Relaxed structures from a DFT study of a Ga vacancy near the interface of Al2O3 on GaN(0001)

They can include metastable forms and reference structures, such as a clean host or a free molecule. Learned potentials proposed many of the starting structures, and made any amorphous part.

A periodic cell (Al52Ga74H4N75O79, charge +1), relaxed in r2SCAN:
284
Lattice="11.4785 0 0 -0.4415 11.47 0 -0.3313 -0.3754 23.6772" pbc="T T T"
N 0.779 10.104 0.03
N 8.735 2.467 0.118
N 2.525 4.023 0.082
N 10.949 4.802 0.127
N 7.839 5.511 0.063
N 6.529 0.18 0.232
N 0.33 1.702 0.185
N 6.946 8.551 0.167
N 3.882 9.374 0.218
N 4.698 6.309 0.267
N 1.686 7.091 0.292
N 10.03 7.841 0.297
N 9.143 10.896 0.284
Ga 5.153 1.5 0.666
Ga 2.154 2.215 0.692
Ga 7.346 3.746 0.676
Ga 2.524 10.653 0.729
Ga 8.291 0.74 0.845
Ga 10.472 3.022 0.762
Ga 4.307 4.492 0.815
Ga 1.225 5.258 0.784
Ga 9.561 6.011 0.802
Ga 6.522 6.751 0.841
Ga 0.322 8.378 0.817
Ga 5.662 9.834 0.818
Ga 10.952 11.353 0.782
Ga 8.667 9.089 0.884
Ga 3.457 7.616 0.971
N 5.195 1.422 2.662
N 2.103 2.203 2.67
N 10.515 2.986 2.72
N 7.412 3.716 2.682
N 4.305 4.397 2.733
N 1.269 5.306 2.738
N 2.522 10.636 2.7
N 10.943 11.387 2.731
N 8.279 0.684 2.778
N 9.631 6.01 2.757
N 6.605 6.793 2.767
N 0.347 8.348 2.76
N 8.722 9.101 2.812
N 5.613 9.817 2.763
Ga 3.438 0.947 3.319
Ga 0.354 1.703 3.343
Ga 5.656 3.211 3.311
Ga 2.569 3.986 3.336
Ga 7.845 5.484 3.345
Ga 1.734 7.107 3.311
Ga 3.807 9.285 3.271
Ga 6.496 0.162 3.351
Ga 8.737 2.479 3.36
Ga 10.969 4.765 3.369
Ga 10.051 7.8 3.37
Ga 6.948 8.55 3.386
Ga 0.78 10.13 3.38
Ga 9.177 10.888 3.383
N 4.746 6.318 3.856
N 4.878 6.194 5.043
N 6.531 0.157 5.308
N 3.437 0.935 5.291
N 0.354 1.684 5.31
N 8.758 2.457 5.324
N 5.679 3.193 5.292
N 2.542 3.972 5.312
N 10.973 4.739 5.332
N 7.887 5.484 5.314
N 1.689 7.036 5.285
N 10.068 7.796 5.331
N 6.981 8.586 5.343
N 3.874 9.332 5.259
N 0.789 10.102 5.332
N 9.197 10.878 5.339
Ga 5.206 1.406 5.944
Ga 4.295 4.303 5.946
Ga 5.644 9.857 5.942
Ga 2.541 10.644 5.947
Ga -0.083 -0.085 5.989
Ga 8.301 0.671 5.957
Ga 2.096 2.175 5.969
Ga 10.523 2.953 5.975
Ga 7.436 3.712 5.962
Ga 1.24 5.251 5.976
Ga 9.658 6.006 5.963
Ga 6.735 6.824 5.981
Ga 3.283 7.714 6.015
Ga 0.331 8.328 5.965
Ga 8.774 9.104 5.969
N 4.329 4.51 7.84
N -0.061 -0.105 7.943
N 8.304 0.658 7.909
N 5.185 1.441 7.887
N 2.108 2.192 7.928
N 10.533 2.943 7.936
N 7.43 3.727 7.905
N 1.231 5.257 7.944
N 9.621 6.012 7.911
N 6.551 6.801 7.875
N 3.442 7.561 7.889
N 0.364 8.3 7.919
N 8.777 9.081 7.916
N 5.637 9.87 7.887
N 2.548 10.615 7.898
Ga 8.756 2.436 8.548
Ga 5.658 3.216 8.509
Ga 2.572 3.97 8.544
Ga 4.787 6.287 8.485
Ga 6.99 8.623 8.518
Ga 6.526 0.195 8.553
Ga 3.432 0.922 8.581
Ga 0.358 1.659 8.634
Ga 10.915 4.736 8.583
Ga 7.867 5.506 8.57
Ga 1.669 7.04 8.591
Ga 10.078 7.779 8.586
Ga 3.881 9.377 8.552
Ga 0.801 10.075 8.609
Ga 9.207 10.873 8.581
N 5.638 3.25 10.423
N 4.791 6.314 10.394
N 6.996 8.66 10.44
N 6.496 0.242 10.493
N 3.407 0.916 10.529
N 8.75 2.443 10.48
N 2.611 3.972 10.494
N 7.823 5.529 10.518
N 10.081 7.747 10.534
N 3.862 9.369 10.475
N 9.227 10.879 10.522
N 0.355 1.629 10.623
N 10.886 4.737 10.551
N 1.708 7.023 10.554
N 0.811 10.011 10.568
Ga 1.232 5.208 11.012
Ga 7.402 3.711 11.053
Ga 4.386 4.55 11.073
Ga 6.521 6.864 11.077
Ga 3.499 7.582 11.087
Ga 8.784 9.104 11.095
Ga 5.643 9.92 11.068
Ga 8.289 0.66 11.182
Ga 5.156 1.512 11.165
Ga 2.133 2.204 11.205
Ga 10.484 2.92 11.152
Ga 2.543 10.606 11.214
Ga 9.547 6.016 11.285
Ga 0.346 8.234 11.261
Ga -0.501 11.264 11.303
H 8.31 0.592 12.713
O 1.106 5.034 12.836
O 6.592 7.391 12.83
O 4.798 1.931 12.931
O 7.32 3.365 12.869
O 4.78 4.778 12.908
O 3.894 7.508 12.879
O 9.082 8.961 12.918
O 5.333 10.006 12.874
O 1.841 2.458 13.034
O 10.397 3.007 13.081
O 9.042 6.129 13.132
O -0.241 10.708 13.093
O 2.557 10.831 13.087
O 0.232 7.85 13.154
Al 5.606 3.301 13.746
Al 8.149 7.674 13.672
Al 0.511 3.596 13.797
Al 5.302 8.395 13.812
Al 8.726 2.906 13.894
Al 4.04 6.07 13.914
Al 0.846 6.383 13.946
Al 4.163 10.912 13.945
Al 10.572 9.204 14.081
Al 1.134 11.13 14.32
Al 2.842 2.393 14.52
O 8.656 1.329 14.745
O -0.278 5.232 14.832
O 2.441 6.199 14.751
O 6.968 8.631 14.848
Al 9.348 5.738 14.921
O 5.54 0.482 15.013
O 4.123 3.586 14.986
O 4.256 9.433 14.971
O 5.088 6.867 15.057
O 9.646 7.629 15.097
O 3.057 0.735 15.205
O 0.427 0.775 15.196
O 6.662 2.981 15.217
O 8.977 4.024 15.186
O 0.704 9.605 15.229
O 9.441 10.256 15.217
O 1.368 3.139 15.349
Al 10.15 0.513 15.379
Al 7.03 1.179 15.595
O 7.533 5.954 15.648
Al 7.959 9.651 15.943
Al 6.503 7.329 16.129
Al 7.455 4.233 16.283
Al 4.504 0.852 16.506
Al 2.436 6.515 16.497
Al 0.629 2.001 16.646
Al -0.14 5.11 16.644
O 7.253 11.102 16.565
Al 4.323 3.969 16.718
Al 4.079 9.18 16.664
O 10.321 1.5 16.828
O 0.74 6.585 16.842
O 2.608 8.231 16.843
Al 0.964 9.053 16.887
O 9.736 5.836 16.965
Al 9.609 7.618 17.028
O 7.962 8.279 17.081
O 6.15 1.455 17.209
O 3.806 2.374 17.287
O 5.906 4.534 17.347
O 3.199 5.213 17.402
O 5.332 8.071 17.35
O 10.745 8.916 17.438
O 0.048 3.604 17.514
O 3.98 10.769 17.468
O 8.49 3.839 17.776
Al 9.524 2.466 18.036
Al 7.132 0.369 18.085
O 1.503 1.408 18.13
O 1.54 9.85 18.468
Al 9.044 5.372 18.712
O 8.481 1.19 18.763
Al 3.299 2.332 18.984
O 9.678 7.226 19.01
Al 5.059 7.685 19.062
Al 10.256 9.322 19.118
Al 1.522 -0.02 19.199
Al 5.875 4.652 19.172
O 5.896 10.803 19.266
O -0.645 11.037 19.306
Al 0.307 3.485 19.387
O 2.138 3.69 19.38
Al 2.92 5.337 19.389
O 4.634 6.018 19.393
O 1.651 6.65 19.448
O 3.734 8.818 19.432
O 8.666 10.13 19.373
Al 4.083 10.656 19.372
O 10.548 2.218 19.495
O 10.69 4.97 19.466
O 3.392 0.61 19.61
Al 9.852 0.517 19.689
O 4.807 3.292 19.678
O 7.506 5.209 19.717
Al 1.93 8.454 19.654
Al -0.215 6.68 19.832
Al 7.097 9.69 19.882
O 6.475 8.099 19.955
O 0.097 8.517 20.083
O 1.571 -0.278 21.133
O 0.523 3.631 21.318
O 3.029 5.169 21.327
O 3.961 10.617 21.344
O 9.308 0.643 21.419
O 6.717 2.116 21.361
O 2.019 8.644 21.481
O 3.397 2.301 21.553
Al 5.224 2.971 21.57
O 8.944 3.875 21.596
O 5.766 4.806 21.593
O 10.775 6.334 21.571
Al 3.156 0.468 21.669
Al 7.57 5.141 21.668
O 8.004 6.925 21.736
O 10.01 9.271 21.747
O 7.222 9.76 21.653
O 4.807 7.644 21.774
Al 0.457 9.599 21.757
Al 8.335 2.15 21.905
Al 2.227 3.659 21.865
Al 10.595 4.533 21.915
Al 6.61 8.066 21.903
Al 3.64 8.999 22.029
Al 4.439 5.916 22.07
Al 9.61 7.535 22.146
Al 8.747 10.486 22.141
H -0.022 1.308 22.84
H 6.236 -0.232 22.888
H 1.442 6.772 22.952
N 3.083 0.529 23.648
N 5.246 2.888 23.668

A periodic cell (Al52Ga74H4N75O79, charge +1), relaxed in r2SCAN:
284
Lattice="11.4785 0 0 -0.4415 11.47 0 -0.3313 -0.3754 23.6772" pbc="T T T"
N 0.764 10.126 0.029
N 8.734 2.472 0.134
N 5.56 3.301 0.069
N 2.545 4.062 0.134
N 10.936 4.819 0.133
N 7.808 5.526 0.121
N 6.516 0.197 0.247
N 0.341 1.722 0.204
N 6.916 8.53 0.215
N 3.862 9.403 0.218
N 4.651 6.359 0.282
N 1.663 7.119 0.289
N 10.008 7.852 0.3
N 9.13 10.894 0.3
Ga 5.141 1.52 0.69
Ga 2.165 2.244 0.718
Ga 7.351 3.744 0.711
Ga 2.506 10.683 0.733
Ga 10.473 3.036 0.773
Ga 4.321 4.562 0.841
Ga 1.21 5.291 0.792
Ga 9.547 6.026 0.814
Ga 0.297 8.402 0.817
Ga 5.637 9.849 0.826
Ga 10.942 11.37 0.794
Ga 8.283 0.744 0.86
Ga 6.462 6.735 0.855
Ga 8.646 9.086 0.9
Ga 3.404 7.673 1.023
N 5.188 1.475 2.682
N 2.17 2.298 2.692
N 10.534 2.998 2.725
N 7.451 3.685 2.7
N 1.272 5.341 2.737
N 2.5 10.682 2.696
N 10.93 11.41 2.738
N 8.274 0.671 2.785
N 9.587 6.021 2.766
N 0.307 8.376 2.754
N 8.64 9.043 2.825
N 5.584 9.821 2.762
N 4.509 4.723 2.913
N 6.299 6.584 2.918
Ga 1.704 7.151 3.321
Ga 3.769 9.318 3.283
Ga 6.49 0.171 3.374
Ga 3.441 0.971 3.356
Ga 0.386 1.733 3.361
Ga 8.775 2.45 3.385
Ga 5.724 3.213 3.384
Ga 2.6 4.089 3.396
Ga 10.964 4.779 3.388
Ga 7.85 5.426 3.407
N 4.905 6.139 3.434
Ga 10.033 7.803 3.399
Ga 6.855 8.524 3.436
Ga 0.767 10.151 3.392
Ga 9.156 10.862 3.399
N 4.87 6.18 5.014
N 3.876 9.313 5.242
N 6.537 0.144 5.314
N 3.449 0.916 5.306
N 0.38 1.682 5.313
N 8.785 2.434 5.335
N 5.705 3.167 5.321
N 2.578 3.976 5.324
N 10.985 4.737 5.334
N 7.911 5.463 5.335
N 1.709 7.038 5.269
N 10.088 7.789 5.34
N 0.796 10.099 5.329
N 9.203 10.854 5.34
N 6.977 8.551 5.351
Ga 3.486 7.519 5.833
Ga 4.371 4.441 5.876
Ga 6.593 6.743 5.901
Ga 5.639 9.837 5.938
Ga 2.559 10.601 5.95
Ga -0.072 -0.094 5.99
Ga 8.311 0.65 5.967
Ga 5.212 1.403 5.964
Ga 2.131 2.183 5.978
Ga 10.546 2.948 5.986
Ga 7.46 3.691 5.983
Ga 1.261 5.258 5.97
Ga 9.66 6.005 5.978
Ga 0.376 8.315 5.965
Ga 8.768 9.07 5.974
N 4.35 4.501 7.816
N 6.557 6.779 7.841
N 3.476 7.529 7.799
N -0.052 -0.112 7.941
N 8.315 0.645 7.913
N 5.197 1.426 7.898
N 2.124 2.182 7.929
N 10.547 2.934 7.941
N 7.448 3.711 7.915
N 1.246 5.246 7.933
N 9.637 6.002 7.917
N 0.381 8.292 7.915
N 8.788 9.067 7.916
N 5.648 9.856 7.878
N 2.559 10.6 7.895
Ga 5.661 3.213 8.495
Ga 2.602 3.965 8.521
Ga 7.869 5.506 8.55
Ga 4.798 6.276 8.47
Ga 1.718 7.037 8.539
Ga 6.995 8.589 8.49
Ga 3.885 9.327 8.505
Ga 6.534 0.176 8.553
Ga 3.445 0.904 8.579
Ga 0.376 1.651 8.632
Ga 8.769 2.423 8.553
Ga 10.934 4.731 8.58
Ga 10.097 7.77 8.579
Ga 0.815 10.064 8.602
Ga 9.217 10.858 8.578
N 5.648 3.241 10.416
N 4.801 6.306 10.386
N 7.006 8.646 10.422
N 3.868 9.352 10.446
N 6.508 0.229 10.493
N 3.417 0.907 10.53
N 8.761 2.433 10.485
N 2.623 3.964 10.483
N 10.898 4.729 10.549
N 7.833 5.521 10.508
N 1.723 7.017 10.525
N 10.092 7.74 10.528
N 9.238 10.871 10.519
N 0.367 1.622 10.623
N 0.821 10.005 10.565
Ga 7.411 3.704 11.043
Ga 1.248 5.206 10.993
Ga 5.647 9.902 11.044
Ga 10.496 2.914 11.146
Ga 4.396 4.544 11.06
Ga 6.529 6.855 11.063
Ga 3.509 7.571 11.072
Ga 8.791 9.093 11.081
Ga 8.298 0.647 11.181
Ga 5.168 1.504 11.156
Ga 2.145 2.201 11.2
Ga 0.363 8.223 11.239
Ga 2.557 10.594 11.202
Ga 9.555 6.009 11.269
Ga -0.491 11.257 11.296
H 8.323 0.584 12.713
O 1.114 5.036 12.826
O 6.593 7.385 12.822
O 4.816 1.92 12.928
O 7.329 3.366 12.867
O 4.783 4.773 12.902
O 3.892 7.499 12.872
O 9.086 8.96 12.911
O 5.337 9.991 12.857
O 1.845 2.462 13.036
O 10.404 3.006 13.08
O 9.044 6.13 13.124
O 0.24 7.856 13.146
O -0.235 10.713 13.094
O 2.566 10.834 13.085
Al 5.612 3.3 13.732
Al 8.149 7.674 13.656
Al 0.515 3.601 13.785
Al 5.301 8.383 13.797
Al 8.735 2.905 13.886
Al 4.037 6.061 13.908
Al 0.849 6.386 13.931
Al 4.18 10.902 13.924
Al 10.578 9.207 14.065
Al 1.14 11.137 14.314
Al 2.834 2.402 14.527
O 8.657 1.334 14.752
O -0.28 5.241 14.824
O 2.438 6.202 14.753
O 6.97 8.625 14.842
Al 9.348 5.738 14.904
O 5.539 0.472 15.011
O 4.116 3.595 14.98
O 4.26 9.428 14.963
O 5.087 6.859 15.054
O 9.651 7.625 15.097
O 3.046 0.75 15.217
O 0.426 0.78 15.199
O 6.654 2.982 15.219
O 8.981 4.022 15.185
O 0.708 9.616 15.232
O 9.443 10.253 15.213
Al 10.149 0.51 15.379
O 1.355 3.151 15.356
Al 7.026 1.18 15.59
O 7.537 5.952 15.648
Al 7.959 9.648 15.935
Al 6.501 7.327 16.121
Al 7.459 4.232 16.277
Al 4.5 0.852 16.496
Al 2.428 6.515 16.497
Al 0.621 2.001 16.644
Al -0.147 5.098 16.634
O 7.253 11.097 16.564
Al 4.322 3.977 16.707
Al 4.075 9.18 16.655
O 10.32 1.484 16.841
O 0.742 6.557 16.866
O 2.599 8.235 16.851
Al 0.964 9.078 16.89
O 9.736 5.833 16.979
Al 9.612 7.616 17.014
O 7.965 8.28 17.079
O 6.145 1.449 17.207
O 3.808 2.382 17.28
O 5.904 4.541 17.34
O 5.329 8.073 17.348
O 3.203 5.219 17.407
O 10.748 8.911 17.444
O 0.017 3.597 17.527
O 3.972 10.77 17.468
O 8.483 3.839 17.783
Al 9.528 2.468 18.039
Al 7.131 0.365 18.081
O 1.506 1.424 18.142
O 1.537 9.867 18.477
Al 9.038 5.374 18.716
O 8.473 1.194 18.768
Al 3.264 2.336 18.958
O 9.671 7.229 19.024
Al 5.052 7.694 19.06
Al 10.241 9.319 19.119
Al 1.508 -0.01 19.211
Al 5.863 4.661 19.151
O 5.888 10.811 19.274
O -0.659 11.04 19.308
Al 0.295 3.487 19.4
O 2.122 3.701 19.381
Al 2.911 5.343 19.386
O 4.627 6.027 19.404
O 3.728 8.827 19.441
O 8.652 10.13 19.4
Al 4.072 10.667 19.369
O 10.539 2.219 19.515
O 10.674 4.965 19.503
O 1.644 6.658 19.462
O 3.387 0.631 19.624
Al 9.837 0.518 19.701
O 4.791 3.312 19.683
O 7.488 5.207 19.728
Al 1.922 8.463 19.657
Al -0.222 6.686 19.839
Al 7.08 9.695 19.904
O 6.461 8.102 19.97
O 0.087 8.527 20.089
O 1.56 -0.257 21.139
O 3.013 5.181 21.338
O 3.952 10.635 21.348
O 9.281 0.646 21.431
O 6.688 2.141 21.412
O 0.523 3.635 21.351
O 2.007 8.662 21.484
O 3.396 2.327 21.586
Al 5.195 3.004 21.559
O 8.921 3.89 21.623
O 5.741 4.827 21.636
O 10.765 6.348 21.582
Al 3.151 0.489 21.672
Al 7.545 5.146 21.669
O 7.203 9.752 21.682
O 7.984 6.923 21.758
O 4.791 7.663 21.791
O 9.995 9.277 21.754
Al 0.445 9.613 21.758
Al 8.318 2.158 21.925
Al 2.224 3.679 21.899
Al 10.583 4.547 21.914
Al 6.59 8.062 21.921
Al 3.624 9.021 22.035
Al 4.409 5.944 22.079
Al 9.595 7.543 22.15
Al 8.733 10.487 22.155
H 6.213 -0.209 22.902
H 0.005 1.328 22.859
H 1.429 6.804 22.951
N 3.078 0.556 23.656

A periodic cell (Al52Ga74H4N75O79, charge +1), relaxed in r2SCAN:
284
Lattice="11.4785 0 0 -0.4415 11.47 0 -0.3313 -0.3754 23.6772" pbc="T T T"
N 0.764 10.065 0.039
N 8.713 2.432 0.11
N 2.481 3.99 0.056
N 10.91 4.774 0.137
N 7.84 5.455 0.087
N 4.696 6.237 0.123
N 6.517 0.147 0.229
N 0.299 1.662 0.191
N 1.658 7.046 0.236
N 6.921 8.511 0.18
N 3.883 9.357 0.177
N 10.003 7.808 0.318
N 9.114 10.844 0.304
Ga 6.488 6.687 0.444
Ga 5.128 1.468 0.663
Ga 2.127 2.186 0.701
Ga 7.312 3.686 0.665
Ga 2.518 10.616 0.743
Ga 10.451 2.988 0.769
Ga 4.276 4.429 0.775
Ga 1.203 5.234 0.789
Ga 9.549 5.986 0.831
Ga 0.325 8.333 0.844
Ga 5.622 9.816 0.826
Ga 10.938 11.31 0.799
Ga 8.273 0.706 0.85
Ga 3.457 7.558 0.866
Ga 8.643 9.045 0.919
N 4.266 4.356 2.643
N 5.176 1.404 2.651
N 2.058 2.191 2.666
N 10.476 2.964 2.724
N 7.37 3.688 2.673
N 1.185 5.269 2.731
N 3.362 7.653 2.726
N 2.499 10.655 2.704
N 10.906 11.344 2.743
N 8.269 0.668 2.782
N 9.506 6.005 2.79
N 0.292 8.313 2.782
N 5.607 9.865 2.763
N 8.599 9.012 2.854
Ga 3.406 0.957 3.32
Ga 5.575 3.216 3.291
Ga 2.565 3.998 3.305
Ga 3.813 9.353 3.345
Ga 6.481 0.202 3.372
Ga 0.335 1.68 3.352
Ga 8.726 2.446 3.378
Ga 10.937 4.735 3.387
Ga 1.709 7.04 3.361
Ga 10.021 7.787 3.421
Ga 0.778 10.097 3.39
Ga 9.15 10.859 3.406
Ga 7.844 5.325 3.486
Ga 6.83 8.707 3.588
N 5.633 6.655 4.022
N 4.941 6.385 5.069
N 6.545 0.196 5.325
N 3.443 0.964 5.291
N 0.373 1.708 5.314
N 8.769 2.474 5.333
N 5.7 3.215 5.269
N 2.584 4.016 5.289
N 10.988 4.75 5.341
N 1.722 7.05 5.331
N 3.904 9.42 5.312
N 0.805 10.115 5.341
N 7.924 5.504 5.384
N 10.092 7.813 5.369
N 9.217 10.902 5.351
N 7.033 8.664 5.47
Ga 4.378 4.478 5.823
Ga 5.201 1.458 5.943
Ga 3.462 7.66 5.899
Ga -0.05 -0.063 5.995
Ga 8.313 0.689 5.978
Ga 2.133 2.23 5.956
Ga 10.541 2.967 5.987
Ga 7.432 3.704 5.993
Ga 1.278 5.273 5.976
Ga 9.709 6.024 6.008
Ga 0.394 8.332 5.986
Ga 8.839 9.143 6.033
Ga 5.632 9.928 6.024
Ga 2.556 10.667 5.966
Ga 6.797 6.876 6.07
N 4.356 4.555 7.788
N -0.045 -0.079 7.95
N 8.319 0.679 7.926
N 5.198 1.471 7.89
N 2.127 2.223 7.92
N 10.546 2.964 7.944
N 7.445 3.746 7.922
N 1.248 5.275 7.947
N 9.645 6.033 7.942
N 6.584 6.831 7.934
N 3.473 7.588 7.852
N 0.383 8.325 7.939
N 5.655 9.908 7.946
N 2.557 10.646 7.917
N 8.809 9.108 7.965
Ga 5.65 3.258 8.493
Ga 2.611 4.001 8.514
Ga 4.789 6.316 8.482
Ga 3.879 9.381 8.547
Ga 6.535 0.237 8.579
Ga 3.444 0.95 8.581
Ga 0.385 1.686 8.631
Ga 8.772 2.456 8.56
Ga 10.947 4.753 8.593
Ga 7.893 5.519 8.596
Ga 1.715 7.067 8.56
Ga 10.112 7.8 8.614
Ga 7.014 8.663 8.554
Ga 0.818 10.098 8.617
Ga 9.231 10.906 8.605
N 5.647 3.273 10.415
N 4.805 6.335 10.396
N 6.509 0.268 10.517
N 3.418 0.939 10.532
N 8.761 2.463 10.489
N 2.63 3.992 10.48
N 7.839 5.542 10.535
N 1.725 7.043 10.544
N 7.013 8.681 10.468
N 3.871 9.386 10.479
N 9.24 10.904 10.542
N 0.371 1.65 10.623
N 10.902 4.753 10.558
N 10.097 7.764 10.556
N 0.822 10.032 10.577
Ga 1.254 5.229 10.999
Ga 10.499 2.938 11.148
Ga 7.407 3.725 11.056
Ga 4.397 4.573 11.066
Ga 6.532 6.878 11.079
Ga 3.51 7.599 11.087
Ga 8.802 9.124 11.109
Ga 5.649 9.938 11.069
Ga 8.301 0.683 11.196
Ga 5.161 1.539 11.166
Ga 2.148 2.232 11.202
Ga 2.556 10.628 11.209
Ga 9.565 6.029 11.291
Ga 0.369 8.25 11.261
Ga -0.484 11.287 11.306
H 8.335 0.626 12.727
O 1.115 5.043 12.827
O 6.597 7.386 12.839
O 4.797 1.953 12.931
O 7.32 3.371 12.873
O 4.786 4.791 12.904
O 3.895 7.509 12.883
O 9.086 8.972 12.932
O 5.349 9.998 12.879
O 1.841 2.476 13.037
O 10.4 3.009 13.078
O 9.044 6.135 13.134
O -0.236 10.718 13.095
O 2.566 10.844 13.09
O 0.239 7.864 13.162
Al 5.603 3.318 13.74
Al 8.154 7.679 13.673
Al 0.509 3.608 13.789
Al 5.307 8.382 13.809
Al 8.731 2.9 13.88
Al 4.033 6.068 13.915
Al 0.844 6.387 13.937
Al 4.174 10.889 13.933
Al 10.579 9.215 14.076
Al 1.136 11.154 14.313
Al 2.831 2.414 14.529
O 8.643 1.334 14.755
O -0.288 5.23 14.812
O 2.434 6.202 14.754
Al 9.341 5.732 14.912
O 6.966 8.624 14.854
O 5.518 0.478 15.006
O 4.107 3.615 14.982
O 4.253 9.419 14.968
O 5.085 6.858 15.059
O 9.644 7.624 15.1
O 0.407 0.796 15.171
O 3.024 0.757 15.219
O 6.636 2.981 15.223
O 8.97 4.016 15.178
O 0.707 9.636 15.234
O 9.438 10.249 15.222
Al 10.136 0.506 15.37
O 1.349 3.158 15.361
Al 7.009 1.178 15.589
O 7.528 5.944 15.653
Al 7.953 9.647 15.945
Al 6.499 7.321 16.126
Al 7.45 4.222 16.277
Al 4.481 0.845 16.494
Al 2.419 6.502 16.498
Al 0.61 1.979 16.635
Al -0.153 5.062 16.619
O 7.233 11.095 16.558
Al 4.323 3.967 16.713
Al 4.064 9.163 16.656
O 10.313 1.437 16.847
O 2.582 8.223 16.841
O 9.732 5.821 16.948
O 0.738 6.511 16.868
Al 0.966 9.094 16.887
Al 9.61 7.607 17.013
O 7.962 8.275 17.083
O 6.126 1.447 17.204
O 3.79 2.374 17.268
O 5.317 8.053 17.348
O 5.899 4.532 17.353
O 3.211 5.219 17.413
O 10.755 8.897 17.433
O -0.024 3.557 17.508
O 3.96 10.756 17.455
O 8.484 3.815 17.763
Al 9.529 2.447 18.027
Al 7.116 0.368 18.077
O 1.495 1.391 18.117
O 1.533 9.848 18.477
Al 9.048 5.357 18.669
O 8.467 1.177 18.764
Al 3.252 2.31 18.951
O 9.669 7.215 18.996
Al 5.043 7.674 19.055
Al 10.249 9.303 19.109
Al 1.508 -0.028 19.206
Al 5.854 4.626 19.169
O 2.095 3.671 19.337
O 5.88 10.792 19.252
O -0.656 11.02 19.302
Al 0.274 3.468 19.386
Al 2.882 5.313 19.354
O 4.615 6.009 19.44
O 1.633 6.641 19.446
O 3.722 8.806 19.423
O 8.66 10.114 19.372
Al 4.062 10.65 19.357
O 10.53 2.193 19.506
O 10.674 4.957 19.451
O 3.365 0.597 19.595
Al 1.913 8.441 19.649
Al 9.836 0.493 19.685
O 4.773 3.271 19.662
O 7.504 5.203 19.674
Al -0.232 6.664 19.823
O 6.478 8.087 19.927
Al 7.086 9.688 19.862
O 0.079 8.502 20.088
O 1.55 -0.296 21.138
O 6.716 2.093 21.313
O 0.493 3.613 21.308
O 2.983 5.124 21.277
O 3.952 10.617 21.32
O 9.293 0.606 21.424
O 3.373 2.277 21.541
Al 5.209 2.921 21.546
O 5.783 4.775 21.532
O 2.013 8.635 21.468
O 8.926 3.852 21.586
Al 7.579 5.105 21.552
O 10.741 6.308 21.566
O 7.206 9.736 21.645
Al 3.133 0.45 21.675
O 7.977 6.889 21.742
O 4.805 7.636 21.735
Al 6.596 8.056 21.84
O 9.988 9.236 21.761
Al 0.448 9.574 21.767
Al 8.319 2.113 21.895
Al 2.194 3.625 21.859
Al 10.576 4.511 21.927
Al 4.415 5.886 21.911
Al 3.633 9.002 22.008
Al 9.593 7.507 22.165
Al 8.734 10.453 22.155
H -0.053 1.265 22.846
H 6.221 -0.261 22.885
H 1.328 6.705 22.894
N 3.061 0.5 23.645
N 5.239 2.84 23.615
